Relaxed crystal structures

K2TlSbO3 (R3), relaxed in r2SCAN+rVV10:
{"group": "R3", "cell": {"a": 6.093, "c": 14.016}, "sites": [["K", "3a", 0, 0, 0.025], ["K", "3a", 0, 0, 0.5289], ["Sb", "3a", 0, 0, 0.2797], ["Tl", "3a", 0, 0, 0.7788], ["O", "9b", 0.5457, 0.5628, 0.0118]]}

K2TlSbS3 (Cm), relaxed in r2SCAN+rVV10:
{"group": "Cm", "cell": {"a": 7.284, "b": 10.444, "c": 5.937, "beta": 117.13}, "sites": [["Sb", "2a", 0, 0, 0], ["S", "2a", 0.0034, 0, -0.4036], ["S", "4b", -0.2305, 0.1766, -0.0352], ["Tl", "2a", 0.5738, 0, 0.1649], ["K", "4b", 0.3136, 0.2058, 0.5102]]}

K2TlAsS3 (Cm), relaxed in r2SCAN:
{"group": "Cm", "cell": {"a": 7.237, "b": 10.781, "c": 5.816, "beta": 119.27}, "sites": [["As", "2a", 0, 0, 0], ["S", "2a", 0.0191, 0, -0.3702], ["S", "4b", -0.2106, 0.1629, -0.0387], ["Tl", "2a", 0.5846, 0, 0.168], ["K", "4b", 0.3067, 0.2026, 0.4955]]}

CsKTlAsS3 (P1), relaxed in r2SCAN+rVV10:
{"group": "P1", "cell": {"a": 6.25, "b": 6.822, "c": 6, "alpha": 105.07, "beta": 106.32, "gamma": 110.69}, "sites": [["As", "1a", 0, 0, 0], ["S", "1a", -0.0044, 0.0174, -0.367], ["S", "1a", -0.3622, 0.0003, 0.0006], ["S", "1a", -0.0837, -0.3629, -0.048], ["Tl", "1a", 0.5721, 0.6313, 0.1763], ["Cs", "1a", 0.1266, 0.5209, 0.4996], ["K", "1a", 0.5137, 0.1261, 0.5302]]}

K2TlSbO3 (Cm), relaxed in r2SCAN:
{"group": "Cm", "cell": {"a": 7.868, "b": 10.264, "c": 4.964, "beta": 122.59}, "sites": [["Sb", "2a", 0, 0, 0], ["O", "2a", -0.0447, 0, -0.4249], ["O", "4b", -0.1847, 0.1418, -0.0666], ["Tl", "2a", 0.6322, 0, 0.1091], ["K", "4b", 0.4608, 0.2391, 0.5053]]}

KTl2BS3 (Cm), relaxed in r2SCAN:
{"group": "Cm", "cell": {"a": 7.136, "b": 9.69, "c": 6.401, "beta": 121.22}, "sites": [["B", "2a", 0, 0, 0], ["S", "2a", 0.0906, 0, -0.2208], ["S", "4b", -0.0517, 0.1638, 0.1014], ["K", "2a", 0.624, 0, 0.243], ["Tl", "4b", 0.4859, 0.2083, 0.7008]]}

K2TlAsS3 (Cm), relaxed in r2SCAN+rVV10:
{"group": "Cm", "cell": {"a": 7.125, "b": 10.484, "c": 5.809, "beta": 119.15}, "sites": [["As", "2a", 0, 0, 0], ["S", "2a", 0.016, 0, -0.3731], ["S", "4b", -0.2133, 0.1672, -0.0371], ["Tl", "2a", 0.5705, 0, 0.1586], ["K", "4b", 0.3054, 0.2033, 0.4936]]}

K2TlAsOS2 (Cm), relaxed in r2SCAN:
{"group": "Cm", "cell": {"a": 6.716, "b": 12.089, "c": 5.183, "beta": 114.71}, "sites": [["As", "2a", 0, 0, 0], ["O", "2a", 0.0112, 0, -0.3274], ["S", "4b", -0.2212, 0.1465, -0.0157], ["Tl", "2a", 0.6246, 0, 0.3077], ["K", "4b", 0.2467, 0.1623, 0.5644]]}
